Relaxed structures from a DFT study of an adlayer of atomic C on Ni/Si-terminated NiSi(111)

They can include metastable forms and reference structures, such as a clean host or a free molecule. Learned potentials proposed many of the starting structures, and made any amorphous part.

A slab (C8Ni42Si48), relaxed in rev-vdW-DF2 with the first 51 atoms held:
98
Lattice="12.2077 0 0 -3.6401 9.4845 0 0 0 22.5" pbc="T T F"
Si 10.925 0.632 6
Si 5.643 3.794 6
Si 0.36 6.955 6
Ni 10.224 2.833 6.214
Ni 4.942 5.995 6.214
Ni -0.341 9.156 6.214
Si 5.426 0.475 6.349
Si 0.144 3.637 6.349
Si 7.069 6.798 6.349
Si 1.746 1.488 6.425
Si 8.671 4.65 6.425
Si 3.389 7.811 6.425
Ni 3.874 2.291 6.56
Ni -1.409 5.453 6.56
Ni 5.516 8.614 6.56
Si 8.455 1.331 6.774
Si 3.172 4.492 6.774
Si -2.11 7.654 6.774
Ni 6.365 2.25 7.511
Ni 1.083 5.412 7.511
Ni 8.008 8.573 7.511
Ni -0.119 1.743 7.78
Ni 6.806 4.905 7.78
Ni 1.523 8.066 7.78
Si 9.998 2.662 8.517
Si 4.716 5.824 8.517
Si -0.567 8.985 8.517
Ni 2.372 1.702 8.731
Ni 9.297 4.863 8.731
Ni 4.015 8.025 8.731
Si 6.102 0.357 8.942
Si 4.499 2.505 8.866
Si 0.82 3.518 8.942
Si -0.783 5.667 8.866
Si 7.745 6.68 8.942
Si 6.142 8.828 8.866
Ni 8.229 1.16 9.077
Ni 2.947 4.321 9.077
Ni -2.336 7.483 9.077
Si 0.603 0.2 9.291
Si 7.528 3.361 9.291
Si 2.246 6.522 9.291
Ni 10.721 1.119 10.028
Ni 5.438 4.28 10.028
Ni 0.156 7.441 10.028
Ni 4.236 0.612 10.297
Ni -1.046 3.773 10.297
Ni 5.879 6.934 10.297
Si 2.147 1.531 11.033
Si 9.072 4.692 11.033
Si 3.789 7.854 11.033
Ni 1.382 3.732 11.339
Ni 8.316 6.866 11.337
Ni 6.648 0.564 11.392
Si 8.842 1.33 11.401
Si 5.133 2.399 11.375
Si 3.568 4.54 11.402
Si -0.124 5.56 11.361
Si -1.734 7.68 11.351
Si 6.82 8.715 11.441
Ni 7.313 3.119 11.564
Ni 2.006 6.276 11.552
Ni -3.243 9.466 11.566
Si -0.295 2.207 11.81
Si 1.348 8.489 11.816
Si 6.566 5.364 11.868
Ni -0.742 9.425 12.404
Ni 9.841 3.083 12.464
Ni 4.43 6.274 12.586
Ni 3.323 2.708 12.714
Ni -1.93 5.849 12.671
Ni 5.002 8.977 12.738
Ni 5.69 2.086 13.555
Ni 0.322 5.203 13.572
Ni 7.475 8.783 13.691
Si 0.983 0.133 13.871
Si 6.585 0.111 13.895
Si 7.54 3.386 13.858
Si 2.072 6.58 13.912
Si 8.379 6.724 13.888
Ni -0.483 1.737 13.974
Si 1.211 3.187 14.015
Ni 0.971 8.551 14.087
Ni 6.535 5.414 14.151
Si 9.562 1.027 14.433
Si -0.835 7.125 14.39
C -0.957 9.085 14.436
Si 3.69 1.247 14.475
C 9.233 2.909 14.472
C 5.832 3.726 14.541
Si 10.487 4.336 14.498
C 6.715 7.24 14.526
Si 4.101 4.287 14.566
C 3.72 6.106 14.618
Si 4.931 7.518 14.677
C 2.868 2.916 14.773
C -2.345 6.115 14.783
C 4.508 9.315 14.783

A slab (C8Ni42Si48), relaxed in rev-vdW-DF2 with the first 51 atoms held:
98
Lattice="12.2077 0 0 -3.6401 9.4845 0 0 0 22.5" pbc="T T F"
Si 10.925 0.632 6
Si 5.643 3.794 6
Si 0.36 6.955 6
Ni 10.224 2.833 6.214
Ni 4.942 5.995 6.214
Ni -0.341 9.156 6.214
Si 5.426 0.475 6.349
Si 0.144 3.637 6.349
Si 7.069 6.798 6.349
Si 1.746 1.488 6.425
Si 8.671 4.65 6.425
Si 3.389 7.811 6.425
Ni 3.874 2.291 6.56
Ni -1.409 5.453 6.56
Ni 5.516 8.614 6.56
Si 8.455 1.331 6.774
Si 3.172 4.492 6.774
Si -2.11 7.654 6.774
Ni 6.365 2.25 7.511
Ni 1.083 5.412 7.511
Ni 8.008 8.573 7.511
Ni -0.119 1.743 7.78
Ni 6.806 4.905 7.78
Ni 1.523 8.066 7.78
Si 9.998 2.662 8.517
Si 4.716 5.824 8.517
Si -0.567 8.985 8.517
Ni 2.372 1.702 8.731
Ni 9.297 4.863 8.731
Ni 4.015 8.025 8.731
Si 6.102 0.357 8.942
Si 4.499 2.505 8.866
Si 0.82 3.518 8.942
Si -0.783 5.667 8.866
Si 7.745 6.68 8.942
Si 6.142 8.828 8.866
Ni 8.229 1.16 9.077
Ni 2.947 4.321 9.077
Ni -2.336 7.483 9.077
Si 0.603 0.2 9.291
Si 7.528 3.361 9.291
Si 2.246 6.522 9.291
Ni 10.721 1.119 10.028
Ni 5.438 4.28 10.028
Ni 0.156 7.441 10.028
Ni 4.236 0.612 10.297
Ni -1.046 3.773 10.297
Ni 5.879 6.934 10.297
Si 2.147 1.531 11.033
Si 9.072 4.692 11.033
Si 3.789 7.854 11.033
Ni 1.405 3.7 11.346
Ni 8.317 6.882 11.349
Ni 6.658 0.558 11.351
Si 8.825 1.329 11.39
Si 3.581 4.515 11.432
Si -0.114 5.553 11.385
Si -1.714 7.631 11.396
Si 6.792 8.708 11.432
Si 5.148 2.375 11.47
Ni 2.025 6.257 11.525
Ni -3.263 9.428 11.539
Ni 7.283 3.138 11.559
Si -0.325 2.168 11.779
Si 6.611 5.364 11.766
Si 1.364 8.496 11.847
Ni -0.754 9.426 12.402
Ni 9.806 3.06 12.47
Ni 4.536 6.299 12.514
Ni -1.921 5.788 12.718
Ni 4.978 8.988 12.715
Ni 3.326 2.683 12.868
Ni 0.485 5.132 13.532
Ni 7.429 8.582 13.679
Ni 5.716 2.563 13.774
Si 1.374 2.96 13.776
Si 7.763 3.382 13.826
Si 1.984 6.724 13.808
Si -2.746 9.387 13.798
Si 6.564 0.374 13.962
Ni -0.479 1.658 13.972
Si 4.277 4.496 14.01
Ni 6.461 5.142 13.965
Si 8.332 6.43 14.043
Ni 0.976 8.68 14.071
Si -0.785 6.987 14.387
C -1.078 8.879 14.421
Si 9.594 0.894 14.47
C 9.306 2.752 14.538
C 3.624 6.201 14.459
C 6.642 7 14.567
Si 4.899 7.515 14.649
Si 3.257 1.148 14.672
C -0.009 3.608 14.705
Si 10.483 4.152 14.667
C 5.05 1.065 14.765
C -2.269 5.925 14.838
C 4.475 9.307 14.767

A slab (C10Ni42Si48), relaxed in rev-vdW-DF2 with the first 51 atoms held:
100
Lattice="12.2077 0 0 -3.6401 9.4845 0 0 0 22.5" pbc="T T F"
Si 10.925 0.632 6
Si 5.643 3.794 6
Si 0.36 6.955 6
Ni 10.224 2.833 6.214
Ni 4.942 5.995 6.214
Ni -0.341 9.156 6.214
Si 5.426 0.475 6.349
Si 0.144 3.637 6.349
Si 7.069 6.798 6.349
Si 1.746 1.488 6.425
Si 8.671 4.65 6.425
Si 3.389 7.811 6.425
Ni 3.874 2.291 6.56
Ni -1.409 5.453 6.56
Ni 5.516 8.614 6.56
Si 8.455 1.331 6.774
Si 3.172 4.492 6.774
Si -2.11 7.654 6.774
Ni 6.365 2.25 7.511
Ni 1.083 5.412 7.511
Ni 8.008 8.573 7.511
Ni -0.119 1.743 7.78
Ni 6.806 4.905 7.78
Ni 1.523 8.066 7.78
Si 9.998 2.662 8.517
Si 4.716 5.824 8.517
Si -0.567 8.985 8.517
Ni 2.372 1.702 8.731
Ni 9.297 4.863 8.731
Ni 4.015 8.025 8.731
Si 6.102 0.357 8.942
Si 4.499 2.505 8.866
Si 0.82 3.518 8.942
Si -0.783 5.667 8.866
Si 7.745 6.68 8.942
Si 6.142 8.828 8.866
Ni 8.229 1.16 9.077
Ni 2.947 4.321 9.077
Ni -2.336 7.483 9.077
Si 0.603 0.2 9.291
Si 7.528 3.361 9.291
Si 2.246 6.522 9.291
Ni 10.721 1.119 10.028
Ni 5.438 4.28 10.028
Ni 0.156 7.441 10.028
Ni 4.236 0.612 10.297
Ni -1.046 3.773 10.297
Ni 5.879 6.934 10.297
Si 2.147 1.531 11.033
Si 9.072 4.692 11.033
Si 3.789 7.854 11.033
Ni 6.665 0.546 11.327
Si 8.835 1.344 11.384
Si 5.149 2.386 11.441
Ni 1.37 3.731 11.377
Si 3.585 4.521 11.424
Si -0.158 5.569 11.403
Ni 8.302 6.882 11.363
Si -1.723 7.717 11.398
Si 6.779 8.721 11.4
Ni 7.294 3.131 11.539
Ni 2.039 6.271 11.536
Ni -3.271 9.466 11.565
Si 6.594 5.341 11.744
Si -0.326 2.192 11.826
Si 1.303 8.505 11.852
Ni 9.789 3.122 12.433
Ni 4.566 6.275 12.582
Ni -0.817 9.452 12.558
Ni -1.994 5.877 12.73
Ni 4.97 9.026 12.742
Ni 3.346 2.688 12.75
Ni 0.184 5.088 13.643
Ni 7.374 8.426 13.558
Ni 5.78 2.497 13.681
Si 0.564 0.443 13.827
Si 6.638 0.385 13.793
Si 7.829 3.374 13.79
Si 8.106 6.294 13.817
Si 1.971 6.488 13.81
Si 1.388 3.298 13.876
Ni 6.337 4.939 13.945
Ni -0.645 2.461 14.121
Ni 1.101 8.57 14.111
C 6.38 6.875 14.269
C 5.071 0.91 14.55
C 9.432 2.826 14.52
Si 4.217 4.327 14.494
C 3.573 6.098 14.536
C 0.348 6.856 14.542
Si 10.41 4.451 14.611
Si -1.326 7.493 14.607
C -1.531 9.333 14.627
C 11.196 0.525 14.695
Si 9.482 0.966 14.653
Si 3.322 1.237 14.706
Si 4.747 7.489 14.702
C 2.906 3.022 14.82
C 9.635 6.146 14.81
C 4.433 9.299 14.796

A slab (C10Ni42Si48), relaxed in rev-vdW-DF2 with the first 51 atoms held:
100
Lattice="12.2077 0 0 -3.6401 9.4845 0 0 0 22.5" pbc="T T F"
Si 10.925 0.632 6
Si 5.643 3.794 6
Si 0.36 6.955 6
Ni 10.224 2.833 6.214
Ni 4.942 5.995 6.214
Ni -0.341 9.156 6.214
Si 5.426 0.475 6.349
Si 0.144 3.637 6.349
Si 7.069 6.798 6.349
Si 1.746 1.488 6.425
Si 8.671 4.65 6.425
Si 3.389 7.811 6.425
Ni 3.874 2.291 6.56
Ni -1.409 5.453 6.56
Ni 5.516 8.614 6.56
Si 8.455 1.331 6.774
Si 3.172 4.492 6.774
Si -2.11 7.654 6.774
Ni 6.365 2.25 7.511
Ni 1.083 5.412 7.511
Ni 8.008 8.573 7.511
Ni -0.119 1.743 7.78
Ni 6.806 4.905 7.78
Ni 1.523 8.066 7.78
Si 9.998 2.662 8.517
Si 4.716 5.824 8.517
Si -0.567 8.985 8.517
Ni 2.372 1.702 8.731
Ni 9.297 4.863 8.731
Ni 4.015 8.025 8.731
Si 6.102 0.357 8.942
Si 4.499 2.505 8.866
Si 0.82 3.518 8.942
Si -0.783 5.667 8.866
Si 7.745 6.68 8.942
Si 6.142 8.828 8.866
Ni 8.229 1.16 9.077
Ni 2.947 4.321 9.077
Ni -2.336 7.483 9.077
Si 0.603 0.2 9.291
Si 7.528 3.361 9.291
Si 2.246 6.522 9.291
Ni 10.721 1.119 10.028
Ni 5.438 4.28 10.028
Ni 0.156 7.441 10.028
Ni 4.236 0.612 10.297
Ni -1.046 3.773 10.297
Ni 5.879 6.934 10.297
Si 2.147 1.531 11.033
Si 9.072 4.692 11.033
Si 3.789 7.854 11.033
Ni 6.676 0.565 11.31
Ni 8.304 6.881 11.35
Si 8.856 1.387 11.384
Si 5.147 2.394 11.436
Ni 1.358 3.716 11.374
Si 3.553 4.522 11.396
Si -0.159 5.562 11.406
Si -1.722 7.678 11.401
Si 6.778 8.717 11.425
Ni 7.296 3.149 11.543
Ni 2.015 6.291 11.539
Ni -3.282 9.445 11.533
Si -0.355 2.182 11.773
Si 6.576 5.372 11.807
Si 1.324 8.538 11.866
Ni 4.47 6.274 12.521
Ni -0.811 9.445 12.518
Ni 9.758 3.103 12.596
Ni 3.323 2.699 12.73
Ni 4.965 9.049 12.698
Ni -1.973 5.863 12.753
Ni 0.451 5.236 13.54
Ni 5.659 2.634 13.694
Ni 7.359 8.744 13.67
Si 0.79 0.213 13.784
Si 6.624 0.443 13.789
Si 1.245 3.128 13.841
Si 7.608 3.54 13.794
Si 2.184 6.671 13.785
Si 8.206 6.566 13.874
Ni -0.633 1.836 13.971
Ni 6.262 5.264 14.035
Ni 1.115 8.659 14.136
Si 9.508 1.11 14.537
C -0.34 3.728 14.492
Si 4.138 4.286 14.489
C 3.761 6.149 14.544
C 5.127 1.024 14.618
C 0.568 6.859 14.586
C 6.648 7.144 14.599
Si 4.911 7.587 14.64
Si 3.365 1.255 14.719
C 9.045 2.938 14.677
Si 10.213 4.349 14.721
Si -1.13 7.37 14.681
C -1.323 9.208 14.653
C 4.468 9.382 14.72
C 2.795 2.999 14.794
C 9.735 6.132 14.807

A slab (C10Ni42Si48), relaxed in rev-vdW-DF2 with the first 51 atoms held:
100
Lattice="12.2077 0 0 -3.6401 9.4845 0 0 0 22.5" pbc="T T F"
Si 10.925 0.632 6
Si 5.643 3.794 6
Si 0.36 6.955 6
Ni 10.224 2.833 6.214
Ni 4.942 5.995 6.214
Ni -0.341 9.156 6.214
Si 5.426 0.475 6.349
Si 0.144 3.637 6.349
Si 7.069 6.798 6.349
Si 1.746 1.488 6.425
Si 8.671 4.65 6.425
Si 3.389 7.811 6.425
Ni 3.874 2.291 6.56
Ni -1.409 5.453 6.56
Ni 5.516 8.614 6.56
Si 8.455 1.331 6.774
Si 3.172 4.492 6.774
Si -2.11 7.654 6.774
Ni 6.365 2.25 7.511
Ni 1.083 5.412 7.511
Ni 8.008 8.573 7.511
Ni -0.119 1.743 7.78
Ni 6.806 4.905 7.78
Ni 1.523 8.066 7.78
Si 9.998 2.662 8.517
Si 4.716 5.824 8.517
Si -0.567 8.985 8.517
Ni 2.372 1.702 8.731
Ni 9.297 4.863 8.731
Ni 4.015 8.025 8.731
Si 6.102 0.357 8.942
Si 4.499 2.505 8.866
Si 0.82 3.518 8.942
Si -0.783 5.667 8.866
Si 7.745 6.68 8.942
Si 6.142 8.828 8.866
Ni 8.229 1.16 9.077
Ni 2.947 4.321 9.077
Ni -2.336 7.483 9.077
Si 0.603 0.2 9.291
Si 7.528 3.361 9.291
Si 2.246 6.522 9.291
Ni 10.721 1.119 10.028
Ni 5.438 4.28 10.028
Ni 0.156 7.441 10.028
Ni 4.236 0.612 10.297
Ni -1.046 3.773 10.297
Ni 5.879 6.934 10.297
Si 2.147 1.531 11.033
Si 9.072 4.692 11.033
Si 3.789 7.854 11.033
Ni 6.678 0.555 11.312
Ni 8.315 6.885 11.346
Si 8.848 1.367 11.382
Si 5.156 2.388 11.438
Ni 1.353 3.712 11.415
Si 3.555 4.511 11.406
Si -0.159 5.563 11.393
Si -1.709 7.687 11.405
Si 6.786 8.718 11.416
Ni 7.291 3.141 11.532
Ni 2.019 6.28 11.535
Ni -3.272 9.439 11.538
Si -0.349 2.176 11.811
Si 6.602 5.362 11.796
Si 1.311 8.531 11.851
Ni 9.79 3.127 12.475
Ni 4.513 6.253 12.527
Ni -0.843 9.457 12.562
Ni 3.351 2.685 12.735
Ni -1.972 5.862 12.745
Ni 4.975 9.03 12.712
Ni 0.44 5.255 13.527
Ni 5.752 2.597 13.693
Ni 7.348 8.695 13.657
Si 0.699 0.301 13.797
Si 6.648 0.43 13.802
Si 7.772 3.418 13.776
Si 2.147 6.665 13.781
Si 1.28 3.182 13.908
Si 8.193 6.492 13.868
Ni 6.365 5.118 14.013
Ni -0.723 1.983 14.078
Ni 1.126 8.666 14.108
Si 9.53 0.897 14.506
C 9.33 2.797 14.54
Si 4.194 4.295 14.479
C 3.704 6.119 14.526
C 0.51 6.911 14.535
C 5.117 1.008 14.58
C 6.606 7.059 14.553
Si 3.355 1.244 14.725
C -0.193 3.822 14.702
Si 10.321 4.36 14.675
Si -1.19 7.424 14.658
Si 4.879 7.514 14.655
C -1.423 9.261 14.675
C 2.857 2.999 14.788
C 9.733 6.118 14.802
C 4.43 9.3 14.781

A slab (C11Ni42Si48), relaxed in rev-vdW-DF2 with the first 51 atoms held:
101
Lattice="12.2077 0 0 -3.6401 9.4845 0 0 0 22.5" pbc="T T F"
Si 10.925 0.632 6
Si 5.643 3.794 6
Si 0.36 6.955 6
Ni 10.224 2.833 6.214
Ni 4.942 5.995 6.214
Ni -0.341 9.156 6.214
Si 5.426 0.475 6.349
Si 0.144 3.637 6.349
Si 7.069 6.798 6.349
Si 1.746 1.488 6.425
Si 8.671 4.65 6.425
Si 3.389 7.811 6.425
Ni 3.874 2.291 6.56
Ni -1.409 5.453 6.56
Ni 5.516 8.614 6.56
Si 8.455 1.331 6.774
Si 3.172 4.492 6.774
Si -2.11 7.654 6.774
Ni 6.365 2.25 7.511
Ni 1.083 5.412 7.511
Ni 8.008 8.573 7.511
Ni -0.119 1.743 7.78
Ni 6.806 4.905 7.78
Ni 1.523 8.066 7.78
Si 9.998 2.662 8.517
Si 4.716 5.824 8.517
Si -0.567 8.985 8.517
Ni 2.372 1.702 8.731
Ni 9.297 4.863 8.731
Ni 4.015 8.025 8.731
Si 6.102 0.357 8.942
Si 4.499 2.505 8.866
Si 0.82 3.518 8.942
Si -0.783 5.667 8.866
Si 7.745 6.68 8.942
Si 6.142 8.828 8.866
Ni 8.229 1.16 9.077
Ni 2.947 4.321 9.077
Ni -2.336 7.483 9.077
Si 0.603 0.2 9.291
Si 7.528 3.361 9.291
Si 2.246 6.522 9.291
Ni 10.721 1.119 10.028
Ni 5.438 4.28 10.028
Ni 0.156 7.441 10.028
Ni 4.236 0.612 10.297
Ni -1.046 3.773 10.297
Ni 5.879 6.934 10.297
Si 2.147 1.531 11.033
Si 9.072 4.692 11.033
Si 3.789 7.854 11.033
Ni 6.683 0.557 11.305
Si 8.853 1.361 11.394
Si 5.153 2.391 11.426
Ni 1.356 3.727 11.415
Si 3.569 4.534 11.413
Si -0.164 5.572 11.362
Ni 8.292 6.877 11.365
Si -1.723 7.687 11.41
Si 6.772 8.726 11.382
Ni 7.293 3.129 11.532
Ni 2.029 6.294 11.54
Ni -3.265 9.437 11.546
Si 6.589 5.34 11.761
Si 1.32 8.537 11.834
Si -0.333 2.178 11.861
Ni 9.781 3.125 12.489
Ni -0.808 9.447 12.546
Ni 4.545 6.269 12.573
Ni 3.355 2.699 12.724
Ni -1.97 5.848 12.745
Ni 4.977 9.027 12.735
Ni 0.451 5.359 13.466
Ni 7.404 8.329 13.484
Ni 5.771 2.562 13.666
Si 0.543 0.34 13.808
Si 6.654 0.452 13.787
Si 7.813 3.399 13.782
Si 2.123 6.727 13.788
Si 1.312 3.337 13.896
Si 8.154 6.235 13.858
Ni 6.313 4.965 13.968
Ni 1.133 8.709 14.099
Ni -0.642 2.229 14.151
C 6.487 6.859 14.383
C 5.078 1.024 14.535
Si 4.184 4.35 14.487
C 0.444 7.008 14.466
C 11.125 0.393 14.616
C 3.639 6.158 14.562
Si -1.275 7.497 14.575
C -1.522 9.333 14.607
Si 9.467 0.999 14.743
Si 3.304 1.27 14.693
C 9.336 2.848 14.652
C -0.144 4.006 14.715
Si 10.346 4.41 14.747
Si 4.844 7.521 14.69
C 2.869 3.041 14.766
C 9.71 6.137 14.817
C 4.437 9.32 14.777

A slab (C11Ni42Si48), relaxed in rev-vdW-DF2 with the first 51 atoms held:
101
Lattice="12.2077 0 0 -3.6401 9.4845 0 0 0 22.5" pbc="T T F"
Si 10.925 0.632 6
Si 5.643 3.794 6
Si 0.36 6.955 6
Ni 10.224 2.833 6.214
Ni 4.942 5.995 6.214
Ni -0.341 9.156 6.214
Si 5.426 0.475 6.349
Si 0.144 3.637 6.349
Si 7.069 6.798 6.349
Si 1.746 1.488 6.425
Si 8.671 4.65 6.425
Si 3.389 7.811 6.425
Ni 3.874 2.291 6.56
Ni -1.409 5.453 6.56
Ni 5.516 8.614 6.56
Si 8.455 1.331 6.774
Si 3.172 4.492 6.774
Si -2.11 7.654 6.774
Ni 6.365 2.25 7.511
Ni 1.083 5.412 7.511
Ni 8.008 8.573 7.511
Ni -0.119 1.743 7.78
Ni 6.806 4.905 7.78
Ni 1.523 8.066 7.78
Si 9.998 2.662 8.517
Si 4.716 5.824 8.517
Si -0.567 8.985 8.517
Ni 2.372 1.702 8.731
Ni 9.297 4.863 8.731
Ni 4.015 8.025 8.731
Si 6.102 0.357 8.942
Si 4.499 2.505 8.866
Si 0.82 3.518 8.942
Si -0.783 5.667 8.866
Si 7.745 6.68 8.942
Si 6.142 8.828 8.866
Ni 8.229 1.16 9.077
Ni 2.947 4.321 9.077
Ni -2.336 7.483 9.077
Si 0.603 0.2 9.291
Si 7.528 3.361 9.291
Si 2.246 6.522 9.291
Ni 10.721 1.119 10.028
Ni 5.438 4.28 10.028
Ni 0.156 7.441 10.028
Ni 4.236 0.612 10.297
Ni -1.046 3.773 10.297
Ni 5.879 6.934 10.297
Si 2.147 1.531 11.033
Si 9.072 4.692 11.033
Si 3.789 7.854 11.033
Ni 8.312 6.893 11.336
Ni 6.652 0.555 11.379
Si 8.843 1.368 11.398
Si 5.141 2.402 11.367
Ni 1.378 3.723 11.35
Si 3.576 4.511 11.412
Si -0.147 5.566 11.405
Si -1.723 7.731 11.385
Si 6.788 8.728 11.393
Ni 7.313 3.143 11.539
Ni 2.028 6.266 11.522
Ni 0.372 0.01 11.567
Si -0.346 2.211 11.812
Si 6.562 5.371 11.833
Si 1.294 8.485 11.835
Ni 9.754 3.137 12.52
Ni 4.44 6.277 12.561
Ni -0.811 9.43 12.581
Ni 3.36 2.673 12.748
Ni -1.969 5.876 12.699
Ni 4.988 9.017 12.733
Ni 5.764 2.169 13.484
Ni 7.403 8.7 13.573
Ni 0.186 5.052 13.665
Si 8.213 6.629 13.742
Si 6.609 0.161 13.796
Si 0.589 0.576 13.834
Si 1.462 3.311 13.844
Si 7.495 3.517 13.79
Si 2.067 6.385 13.819
Ni -0.56 2.625 14.055
Ni 6.391 5.446 14.103
Ni 1.116 8.416 14.101
C 6.603 7.25 14.439
C 5.04 0.723 14.526
C 0.387 6.758 14.515
C 11.133 0.858 14.568
Si 9.364 1.178 14.587
C 9.058 3.006 14.56
C 5.849 3.748 14.577
Si 10.299 4.428 14.644
C 3.702 6.079 14.627
Si -1.268 7.507 14.578
C -1.557 9.342 14.644
Si 3.337 1.192 14.715
Si 4.146 4.282 14.659
C 9.67 6.192 14.735
Si 4.845 7.549 14.674
C 4.455 9.34 14.796
C 2.909 2.967 14.863

A slab (C11Ni42Si48), relaxed in rev-vdW-DF2 with the first 51 atoms held:
101
Lattice="12.2077 0 0 -3.6401 9.4845 0 0 0 22.5" pbc="T T F"
Si 10.925 0.632 6
Si 5.643 3.794 6
Si 0.36 6.955 6
Ni 10.224 2.833 6.214
Ni 4.942 5.995 6.214
Ni -0.341 9.156 6.214
Si 5.426 0.475 6.349
Si 0.144 3.637 6.349
Si 7.069 6.798 6.349
Si 1.746 1.488 6.425
Si 8.671 4.65 6.425
Si 3.389 7.811 6.425
Ni 3.874 2.291 6.56
Ni -1.409 5.453 6.56
Ni 5.516 8.614 6.56
Si 8.455 1.331 6.774
Si 3.172 4.492 6.774
Si -2.11 7.654 6.774
Ni 6.365 2.25 7.511
Ni 1.083 5.412 7.511
Ni 8.008 8.573 7.511
Ni -0.119 1.743 7.78
Ni 6.806 4.905 7.78
Ni 1.523 8.066 7.78
Si 9.998 2.662 8.517
Si 4.716 5.824 8.517
Si -0.567 8.985 8.517
Ni 2.372 1.702 8.731
Ni 9.297 4.863 8.731
Ni 4.015 8.025 8.731
Si 6.102 0.357 8.942
Si 4.499 2.505 8.866
Si 0.82 3.518 8.942
Si -0.783 5.667 8.866
Si 7.745 6.68 8.942
Si 6.142 8.828 8.866
Ni 8.229 1.16 9.077
Ni 2.947 4.321 9.077
Ni -2.336 7.483 9.077
Si 0.603 0.2 9.291
Si 7.528 3.361 9.291
Si 2.246 6.522 9.291
Ni 10.721 1.119 10.028
Ni 5.438 4.28 10.028
Ni 0.156 7.441 10.028
Ni 4.236 0.612 10.297
Ni -1.046 3.773 10.297
Ni 5.879 6.934 10.297
Si 2.147 1.531 11.033
Si 9.072 4.692 11.033
Si 3.789 7.854 11.033
Ni 8.336 6.861 11.201
Ni 6.602 0.576 11.4
Si 8.785 1.393 11.421
Si 5.115 2.408 11.431
Ni 1.353 3.77 11.371
Si 3.543 4.511 11.399
Si -0.177 5.57 11.444
Si -1.682 7.69 11.351
Ni -3.241 9.381 11.437
Ni 2.009 6.297 11.515
Si 6.775 8.636 11.472
Ni 7.28 3.17 11.565
Si -0.239 2.243 11.823
Si 6.607 5.41 11.889
Si 1.268 8.492 11.871
Ni 9.738 3.191 12.541
Ni 4.417 6.265 12.54
Ni -0.843 9.441 12.54
Ni 3.3 2.693 12.748
Ni -2.065 5.934 12.707
Ni 4.869 8.976 12.712
Ni 10.552 0.843 12.985
C 7.965 8.546 13.084
Ni 5.769 2.207 13.588
Si 0.742 0.145 13.733
C 0.083 1.804 13.745
Ni 0.033 5.076 13.681
Si 8.03 6.829 13.745
Si 7.431 3.685 13.826
Si 1.938 6.445 13.79
Si 6.558 0.079 13.864
Si 1.171 3.25 13.942
Ni 6.295 5.647 14.111
Ni 0.973 8.468 14.133
C 3.553 6.053 14.526
C 5.058 0.768 14.631
C 8.968 3.043 14.617
C 5.751 3.863 14.573
Si 4 4.267 14.58
Si 10.102 4.623 14.601
Si 3.322 1.2 14.69
Ni 10.893 2.615 14.732
C 9.496 6.351 14.738
C 0.362 6.716 14.66
Si 4.924 7.329 14.709
C -1.456 9.232 14.746
Si 9.212 1.137 14.75
C 2.753 2.936 14.788
Si -1.257 7.431 14.764
C 4.469 9.145 14.786

A slab (C12Ni42Si48), relaxed in rev-vdW-DF2 with the first 51 atoms held:
102
Lattice="12.2077 0 0 -3.6401 9.4845 0 0 0 22.5" pbc="T T F"
Si 10.925 0.632 6
Si 5.643 3.794 6
Si 0.36 6.955 6
Ni 10.224 2.833 6.214
Ni 4.942 5.995 6.214
Ni -0.341 9.156 6.214
Si 5.426 0.475 6.349
Si 0.144 3.637 6.349
Si 7.069 6.798 6.349
Si 1.746 1.488 6.425
Si 8.671 4.65 6.425
Si 3.389 7.811 6.425
Ni 3.874 2.291 6.56
Ni -1.409 5.453 6.56
Ni 5.516 8.614 6.56
Si 8.455 1.331 6.774
Si 3.172 4.492 6.774
Si -2.11 7.654 6.774
Ni 6.365 2.25 7.511
Ni 1.083 5.412 7.511
Ni 8.008 8.573 7.511
Ni -0.119 1.743 7.78
Ni 6.806 4.905 7.78
Ni 1.523 8.066 7.78
Si 9.998 2.662 8.517
Si 4.716 5.824 8.517
Si -0.567 8.985 8.517
Ni 2.372 1.702 8.731
Ni 9.297 4.863 8.731
Ni 4.015 8.025 8.731
Si 6.102 0.357 8.942
Si 4.499 2.505 8.866
Si 0.82 3.518 8.942
Si -0.783 5.667 8.866
Si 7.745 6.68 8.942
Si 6.142 8.828 8.866
Ni 8.229 1.16 9.077
Ni 2.947 4.321 9.077
Ni -2.336 7.483 9.077
Si 0.603 0.2 9.291
Si 7.528 3.361 9.291
Si 2.246 6.522 9.291
Ni 10.721 1.119 10.028
Ni 5.438 4.28 10.028
Ni 0.156 7.441 10.028
Ni 4.236 0.612 10.297
Ni -1.046 3.773 10.297
Ni 5.879 6.934 10.297
Si 2.147 1.531 11.033
Si 9.072 4.692 11.033
Si 3.789 7.854 11.033
Ni 1.397 3.728 11.249
Ni 8.281 6.905 11.323
Ni 6.614 0.544 11.384
Si 8.831 1.392 11.398
Si 5.123 2.388 11.387
Si 3.617 4.505 11.379
Ni 2.072 6.248 11.444
Si -1.738 7.712 11.403
Si 6.737 8.743 11.402
Ni 7.283 3.128 11.535
Si -0.17 5.545 11.523
Ni 0.358 0.001 11.558
Si 6.579 5.372 11.848
Si 1.264 8.472 11.837
Si -0.339 2.254 11.872
Ni 4.475 6.291 12.532
Ni 9.675 3.165 12.585
Ni -0.849 9.427 12.628
Ni 3.316 2.713 12.702
Ni -2.027 5.86 12.728
Ni 4.903 9.063 12.742
C 1.162 5.17 12.879
Ni 5.681 2.1 13.541
Ni 7.28 8.645 13.566
Si 8.185 6.629 13.734
Si 6.395 0.022 13.845
Si 0.36 0.593 13.776
Si 7.415 3.514 13.77
Si 2.175 6.57 13.756
Ni -0.692 2.539 14.133
Si 1.148 3.742 14.075
Ni 6.345 5.427 14.136
Ni 0.902 8.276 14.072
Ni 0.005 5.97 14.324
C 4.752 0.672 14.447
C 10.907 0.8 14.524
C 5.751 3.696 14.542
Si 4.076 4.312 14.55
C 1.842 0.048 14.633
Si 9.179 1.225 14.643
C 3.764 6.123 14.554
C 6.636 7.202 14.574
Si 3.115 1.34 14.705
C 2.719 3.12 14.7
C 8.938 3.063 14.663
C 9.72 6.295 14.711
Si 4.887 7.588 14.678
Si -1.273 7.774 14.664
Si 10.111 4.49 14.829
C 4.315 9.336 14.783
C -0.331 4.199 15.045
